Relaxed structures: P63/mmc Mg(0001) on I4/mmm La2O2Te(101)

14 cells of Mg(0001) on 4 of La2O2Te(101), with [5-4-10] along [010]; the film is strained by −1.0% and −4.8% in the plane and +1.4% along its normal. The learned potential PET-MAD placed the film on the substrate, for up to three pairs of terminations. DFT then relaxed up to 6 Å on each side of the interface, with the rest of the substrate held and the rest of the film rigid, and the same atoms of each slab alone.

The interface (La40Mg70O40Te20), relaxed in r2SCAN+rVV10:
170
Lattice="-8.226 0 0 0 -13.7021 0 0 0 44.8" pbc="T T F"
La -4.113 -13.298 6.595
La 0 -13.298 6.595
La -6.17 -6.447 6.595
La -2.057 -6.447 6.595
O -6.17 -12.298 6.732
O -2.057 -12.298 6.732
O -4.113 -5.447 6.732
O 0 -5.447 6.732
Te -4.112 -8.894 7.655
Te 0.001 -8.894 7.655
Te -6.169 -2.043 7.655
Te -2.056 -2.043 7.655
O -4.113 -12.569 8.695
O 0 -12.569 8.695
O -6.169 -5.718 8.695
O -2.056 -5.718 8.695
La -6.169 -11.399 8.947
La -2.056 -11.399 8.947
La -4.113 -4.548 8.947
La 0 -4.548 8.947
La -6.17 -7.463 10.33
La -2.057 -7.463 10.33
La -4.113 -0.612 10.33
La 0 -0.612 10.33
O -6.17 -13.124 10.631
O -2.057 -13.124 10.631
O -4.113 -6.273 10.631
O 0 -6.273 10.631
Te -4.113 -9.998 11.604
Te 0 -9.998 11.604
Te -6.17 -3.147 11.604
Te -2.057 -3.147 11.604
O -6.17 -6.881 12.585
O -2.057 -6.881 12.585
O -4.113 -0.03 12.585
O 0 -0.03 12.585
La -6.17 -12.592 12.943
La -2.057 -12.592 12.943
La -4.113 -5.741 12.943
La 0 -5.741 12.943
La -6.17 -8.639 14.187
La -2.057 -8.639 14.187
La -4.113 -1.788 14.187
La 0 -1.788 14.187
O -4.113 -7.499 14.546
O 0 -7.499 14.546
O -6.17 -0.648 14.546
O -2.057 -0.648 14.546
Te -4.113 -11.233 15.527
Te 0 -11.233 15.527
Te -6.17 -4.382 15.527
Te -2.057 -4.382 15.527
O -6.17 -8.116 16.508
O -2.057 -8.116 16.508
O -4.113 -1.265 16.508
O 0 -1.265 16.508
La -4.113 -6.976 16.867
La 0 -6.976 16.867
La -6.17 -0.125 16.867
La -2.057 -0.125 16.867
La -6.17 -9.874 18.111
La -2.057 -9.874 18.111
La -4.113 -3.023 18.111
La 0 -3.023 18.111
O -4.113 -8.733 18.47
O 0 -8.733 18.47
O -6.17 -1.882 18.47
O -2.057 -1.882 18.47
Te -4.113 -12.468 19.45
Te 0 -12.468 19.45
Te -6.17 -5.617 19.45
Te -2.057 -5.617 19.45
O -6.177 -9.321 20.425
O -2.066 -9.313 20.423
O -4.12 -2.509 20.444
O -0.01 -2.497 20.433
La -4.123 -8.176 20.749
La -6.172 -1.29 20.736
La -0.003 -8.177 20.756
La -2.071 -1.313 20.76
La -6.187 -11.082 22.103
La -2.069 -11.075 22.093
La -4.155 -4.181 22.144
La -0.002 -4.203 22.068
O -4.136 -9.907 22.342
O -0.009 -9.906 22.351
O -2.077 -3.072 22.432
O -6.183 -3.02 22.393
Te -4.091 -13.617 23.333
Te -0.067 -13.619 23.322
Te -6.255 -6.686 23.512
Te -2.118 -6.715 23.452
O -6.192 -10.262 24.281
O -2.072 -10.255 24.259
O -8.181 -3.529 24.408
O -4.191 -3.374 24.51
La -6.224 -2.099 24.498
La -4.133 -9.326 24.571
La -0.02 -9.299 24.584
La -2.046 -2.326 24.587
Mg -7.765 -5.074 25.622
Mg -4.446 -4.224 26.305
Mg -2.338 -6.41 26.357
Mg -5.289 -6.928 27.492
Mg -3.527 -12.103 27.579
Mg -6.473 -13.134 27.668
Mg -0.607 -11.066 27.848
Mg -5.941 -10.014 27.775
Mg -0.017 -7.74 27.848
Mg -1.128 -0.519 27.785
Mg -2.926 -9.013 27.914
Mg -1.67 -3.742 27.901
Mg -6.922 -2.777 27.911
Mg -4.089 -1.476 27.86
Mg -6.082 -5.306 30.137
Mg -4.792 -13.204 30.372
Mg -1.874 -12.235 30.407
Mg -6.574 -8.244 30.411
Mg -3.683 -7.282 30.413
Mg -0.786 -6.268 30.424
Mg -7.735 -0.472 30.434
Mg -7.14 -11.24 30.455
Mg -4.217 -10.255 30.453
Mg -1.266 -9.259 30.479
Mg -3.157 -4.381 30.461
Mg -0.152 -3.389 30.54
Mg -5.417 -2.417 30.547
Mg -2.462 -1.478 30.482
Mg -6.524 -12.92 33.054
Mg -3.586 -11.942 33.054
Mg -0.648 -10.963 33.054
Mg -5.936 -9.984 33.054
Mg -2.999 -9.006 33.054
Mg -0.061 -8.027 33.054
Mg -5.349 -7.048 33.054
Mg -2.411 -6.069 33.054
Mg -7.699 -5.091 33.054
Mg -4.761 -4.112 33.054
Mg -1.823 -3.133 33.054
Mg -7.112 -2.154 33.054
Mg -4.174 -1.176 33.054
Mg -1.236 -0.197 33.054
Mg -4.802 -13.214 35.68
Mg -1.864 -12.236 35.68
Mg -7.152 -11.257 35.68
Mg -4.215 -10.278 35.68
Mg -1.277 -9.3 35.68
Mg -6.565 -8.321 35.68
Mg -3.627 -7.342 35.68
Mg -0.689 -6.363 35.68
Mg -5.977 -5.385 35.68
Mg -3.039 -4.406 35.68
Mg -0.102 -3.427 35.68
Mg -5.39 -2.448 35.68
Mg -2.452 -1.47 35.68
Mg -7.74 -0.491 35.68
Mg -6.521 -12.923 38.33
Mg -3.583 -11.945 38.33
Mg -0.645 -10.966 38.33
Mg -5.933 -9.987 38.33
Mg -2.995 -9.008 38.33
Mg -0.058 -8.03 38.33
Mg -5.346 -7.051 38.33
Mg -2.408 -6.072 38.33
Mg -7.696 -5.094 38.33
Mg -4.758 -4.115 38.33
Mg -1.82 -3.136 38.33
Mg -7.109 -2.157 38.33
Mg -4.171 -1.179 38.33
Mg -1.233 -0.2 38.33

The strained slab of P63/mmc Mg(0001) alone (Mg70), relaxed in r2SCAN+rVV10:
70
Lattice="-8.226 0 0 0 -13.7021 0 0 0 24" pbc="T T F"
Mg -6.612 -12.802 6.711
Mg -3.675 -11.823 6.711
Mg -0.737 -10.844 6.71
Mg -6.025 -9.865 6.71
Mg -3.087 -8.887 6.711
Mg -0.149 -7.908 6.711
Mg -5.437 -6.929 6.711
Mg -2.499 -5.951 6.711
Mg -7.787 -4.972 6.712
Mg -4.849 -3.993 6.712
Mg -1.912 -3.015 6.711
Mg -7.2 -2.036 6.712
Mg -4.262 -1.057 6.71
Mg -1.324 -0.078 6.711
Mg -4.9 -13.069 9.395
Mg -1.962 -12.09 9.395
Mg -7.25 -11.111 9.395
Mg -4.313 -10.132 9.395
Mg -1.375 -9.154 9.395
Mg -6.663 -8.175 9.395
Mg -3.725 -7.196 9.395
Mg -0.787 -6.218 9.396
Mg -6.075 -5.239 9.396
Mg -3.137 -4.26 9.395
Mg -0.2 -3.281 9.395
Mg -5.487 -2.302 9.395
Mg -2.55 -1.324 9.395
Mg -7.838 -0.345 9.395
Mg -6.611 -12.79 11.997
Mg -3.673 -11.811 11.997
Mg -0.735 -10.832 11.997
Mg -6.023 -9.854 11.997
Mg -3.085 -8.875 11.997
Mg -0.147 -7.896 11.997
Mg -5.435 -6.917 11.997
Mg -2.498 -5.939 11.997
Mg -7.786 -4.96 11.997
Mg -4.848 -3.981 11.997
Mg -1.91 -3.002 11.997
Mg -7.198 -2.024 11.997
Mg -4.26 -1.045 11.997
Mg -1.322 -0.066 11.997
Mg -4.889 -13.084 14.624
Mg -1.951 -12.105 14.624
Mg -7.239 -11.126 14.624
Mg -4.301 -10.148 14.624
Mg -1.363 -9.169 14.624
Mg -6.652 -8.19 14.624
Mg -3.714 -7.211 14.624
Mg -0.776 -6.233 14.624
Mg -6.064 -5.254 14.624
Mg -3.126 -4.275 14.624
Mg -0.188 -3.296 14.624
Mg -5.476 -2.318 14.624
Mg -2.539 -1.339 14.624
Mg -7.827 -0.36 14.624
Mg -6.607 -12.793 17.274
Mg -3.67 -11.814 17.274
Mg -0.732 -10.835 17.274
Mg -6.02 -9.856 17.274
Mg -3.082 -8.878 17.274
Mg -0.144 -7.899 17.274
Mg -5.432 -6.92 17.274
Mg -2.494 -5.942 17.274
Mg -7.783 -4.963 17.274
Mg -4.845 -3.984 17.274
Mg -1.907 -3.005 17.274
Mg -7.195 -2.027 17.274
Mg -4.257 -1.048 17.274
Mg -1.319 -0.069 17.274
